Relaxed structures: Im-3m Nb(111) on C2/m Ga4GeO8(20-1)

4 cells of Nb(111) on 3 of Ga4GeO8(20-1), with [10-1] along [132]; the film is strained by −3.2% and −4.4% in the plane and +5.7% along its normal. The learned potential PET-MAD placed the film on the substrate, for up to three pairs of terminations. DFT then relaxed up to 6 Å on each side of the interface, with the rest of the substrate held and the rest of the film rigid, and the same atoms of each slab alone.

The interface (Ga36Ge9Nb52O72), relaxed in r2SCAN+rVV10:
169
Lattice="-4.5107 -7.7177 0 4.5107 -7.7177 0 0 0 44.8" pbc="T T F"
O -0.001 -14.334 6.712
O -1.504 -6.616 6.712
O 1.503 -6.616 6.712
Ga -3.007 -6.803 7.59
Ga 0 -6.804 7.59
Ga 3.007 -6.804 7.59
O -3.01 -8.342 8.741
O -0.003 -8.342 8.741
O 3.004 -8.342 8.741
O -3.008 -5.354 8.945
O 0 -5.354 8.945
O 3.007 -5.354 8.945
O -1.505 -10.583 9.065
O 1.502 -10.583 9.065
O -0.002 -2.865 9.065
Ga -0.002 -11.781 9.166
Ga -1.506 -4.063 9.166
Ga 1.501 -4.063 9.166
Ge -1.506 -8.848 9.803
Ge 1.501 -8.848 9.803
Ge -0.003 -1.131 9.803
O -0.002 -14.899 10.627
O -1.505 -7.181 10.627
O 1.502 -7.181 10.627
Ga -3.009 -6.054 10.889
Ga -0.002 -6.055 10.889
Ga 3.005 -6.055 10.889
O 0 -12.323 11.033
O -3.009 -9.399 10.966
O -0.002 -9.399 10.966
O 3.005 -9.399 10.966
O -1.503 -4.606 11.033
O 1.504 -4.606 11.033
Ga 0 -10.81 12.142
Ga -1.504 -3.092 12.142
Ga 1.504 -3.092 12.142
O -3.007 -6.182 12.831
O 0 -6.182 12.831
O 3.007 -6.182 12.831
O -1.504 -10.862 13.163
O 1.504 -10.862 13.163
O 0 -3.144 13.163
Ga 0 -13.988 13.856
Ga -1.504 -6.27 13.856
Ga 1.504 -6.27 13.856
O -1.504 -7.814 14.867
O 1.504 -7.814 14.867
O 0 -0.096 14.867
O 0 -12.497 14.994
O -1.504 -4.779 14.994
O 1.504 -4.779 14.994
Ga -1.504 -11.126 15.088
Ga 1.504 -11.126 15.088
Ga 0 -3.408 15.088
O -3.007 -9.976 15.407
O 0 -9.976 15.407
O 3.007 -9.976 15.407
Ge -3.007 -8.254 16.03
Ge 0 -8.254 16.03
Ge 3.007 -8.254 16.03
O -3.007 -6.532 16.654
O 0 -6.532 16.654
O 3.007 -6.532 16.654
Ga 0 -13.1 16.973
Ga -1.504 -5.382 16.973
Ga 1.504 -5.382 16.973
O -1.504 -11.728 17.067
O 1.504 -11.728 17.067
O 0 -4.011 17.067
O -1.504 -8.694 17.195
O 1.504 -8.694 17.195
O 0 -0.976 17.195
Ga -1.504 -10.237 18.205
Ga 1.504 -10.237 18.205
Ga 0 -2.52 18.205
O 0 -13.363 18.898
O -1.504 -5.646 18.898
O 1.504 -5.646 18.898
O 0 -10.326 19.231
O -1.504 -2.608 19.231
O 1.504 -2.608 19.231
Ga -3.006 -5.752 19.915
Ga -0.001 -5.752 19.915
Ga 3.007 -5.709 19.946
O -1.503 -11.908 20.933
O -3.06 -7.259 20.975
O 0.054 -7.259 20.975
O 1.596 -11.993 21.088
O 3.008 -7.206 21.052
O -0.091 -4.276 21.088
Ga -1.503 -2.804 21.071
Ga -0.018 -10.695 21.181
Ga 1.523 -2.977 21.18
O -1.503 -9.479 21.535
O 1.512 -9.458 21.491
O -0.007 -1.74 21.491
Ge -1.503 -7.762 22.094
Ge 1.52 -7.737 22.177
Ge 4.496 -7.737 22.177
O -1.503 -6.059 22.699
Ga 1.528 -12.62 23.038
Ga -0.022 -4.903 23.038
O 0.027 -13.812 23.068
O 0.24 -11.258 23.077
O 1.478 -6.095 23.071
O 1.267 -3.542 23.076
O -2.985 -8.162 23.285
O -0.021 -8.162 23.284
O 3.009 -8.245 23.322
Ga -3.102 -9.811 24.079
Ga 0.098 -9.809 24.08
O -1.502 -4.035 24.061
Ga 3.01 -5.647 24.261
O -1.502 -10.059 24.909
Ga 3.011 -8.34 25.275
O 1.286 -9.321 25.378
O 0.222 -1.61 25.379
Nb -3.575 -7.327 26.212
Nb 0.578 -7.319 26.209
Nb -1.498 -4.072 26.15
Nb -1.496 -11.173 26.599
Nb 3.014 -6.221 26.974
Nb 0.858 -10.04 27.34
Nb 0.661 -2.325 27.342
Nb -1.496 -6.254 27.42
Nb 0.728 -12.65 28.152
Nb 0.793 -4.933 28.155
Nb -1.496 -8.751 28.275
Nb 3.015 -8.74 28.272
Nb -3.789 -7.484 29.246
Nb 0.797 -7.483 29.246
Nb -1.495 -3.635 29.247
Nb -1.494 -11.335 29.315
Nb 0.782 -10.097 30.275
Nb -1.495 -6.237 30.286
Nb 3.015 -6.227 30.254
Nb 0.738 -2.379 30.275
Nb 0.773 -12.685 31.291
Nb -1.495 -8.813 31.302
Nb 3.015 -8.792 31.297
Nb 0.747 -4.967 31.29
Nb -1.495 -11.413 32.293
Nb -3.75 -7.554 32.293
Nb 0.76 -7.554 32.293
Nb -1.495 -3.696 32.293
Nb 0.758 -10.126 33.284
Nb -1.498 -6.267 33.284
Nb 3.013 -6.267 33.284
Nb 0.758 -2.408 33.284
Nb 0.754 -12.697 34.3
Nb -1.501 -8.839 34.3
Nb 3.01 -8.839 34.3
Nb 0.754 -4.98 34.3
Nb -1.5 -11.412 35.259
Nb -3.755 -7.554 35.259
Nb 0.755 -7.554 35.259
Nb -1.5 -3.695 35.259
Nb 0.76 -10.127 36.38
Nb -1.496 -6.268 36.38
Nb 3.015 -6.268 36.38
Nb 0.759 -2.409 36.38
Nb 0.757 -12.696 37.245
Nb -1.498 -8.837 37.245
Nb 3.013 -8.837 37.245
Nb 0.757 -4.978 37.245
Nb -1.507 -11.408 38.026
Nb -3.762 -7.549 38.026
Nb 0.749 -7.549 38.026
Nb -1.507 -3.69 38.026

The strained slab of Im-3m Nb(111) alone (Nb52), relaxed in r2SCAN+rVV10:
52
Lattice="-4.5107 -7.7177 0 4.5107 -7.7177 0 0 0 25.6" pbc="T T F"
Nb -1.486 -11.501 7.036
Nb -3.741 -7.643 7.036
Nb 0.77 -7.642 7.036
Nb -1.486 -3.784 7.037
Nb 0.77 -10.209 7.837
Nb -1.485 -6.35 7.836
Nb 3.026 -6.35 7.837
Nb 0.77 -2.491 7.837
Nb 0.77 -12.75 8.707
Nb -1.485 -8.891 8.708
Nb 3.026 -8.891 8.708
Nb 0.77 -5.033 8.707
Nb -1.485 -11.485 9.805
Nb -3.74 -7.627 9.805
Nb 0.771 -7.626 9.805
Nb -1.485 -3.768 9.805
Nb 0.77 -10.21 10.751
Nb -1.485 -6.352 10.751
Nb 3.025 -6.352 10.751
Nb 0.77 -2.493 10.751
Nb 0.771 -12.784 11.796
Nb -1.485 -8.925 11.796
Nb 3.026 -8.925 11.796
Nb 0.771 -5.066 11.796
Nb -1.484 -11.548 12.803
Nb -3.739 -7.69 12.803
Nb 0.771 -7.69 12.803
Nb -1.484 -3.831 12.803
Nb 0.769 -10.261 13.794
Nb -1.487 -6.402 13.794
Nb 3.024 -6.402 13.794
Nb 0.769 -2.544 13.794
Nb 0.765 -12.833 14.81
Nb -1.49 -8.974 14.81
Nb 3.021 -8.974 14.81
Nb 0.765 -5.115 14.81
Nb -1.489 -11.548 15.769
Nb -3.744 -7.689 15.769
Nb 0.766 -7.689 15.769
Nb -1.489 -3.83 15.769
Nb 0.77 -10.262 16.89
Nb -1.485 -6.403 16.89
Nb 3.026 -6.403 16.89
Nb 0.77 -2.544 16.89
Nb 0.768 -12.831 17.755
Nb -1.487 -8.972 17.755
Nb 3.024 -8.972 17.755
Nb 0.768 -5.113 17.755
Nb -1.496 -11.543 18.537
Nb -3.751 -7.684 18.537
Nb 0.76 -7.684 18.537
Nb -1.496 -3.825 18.537
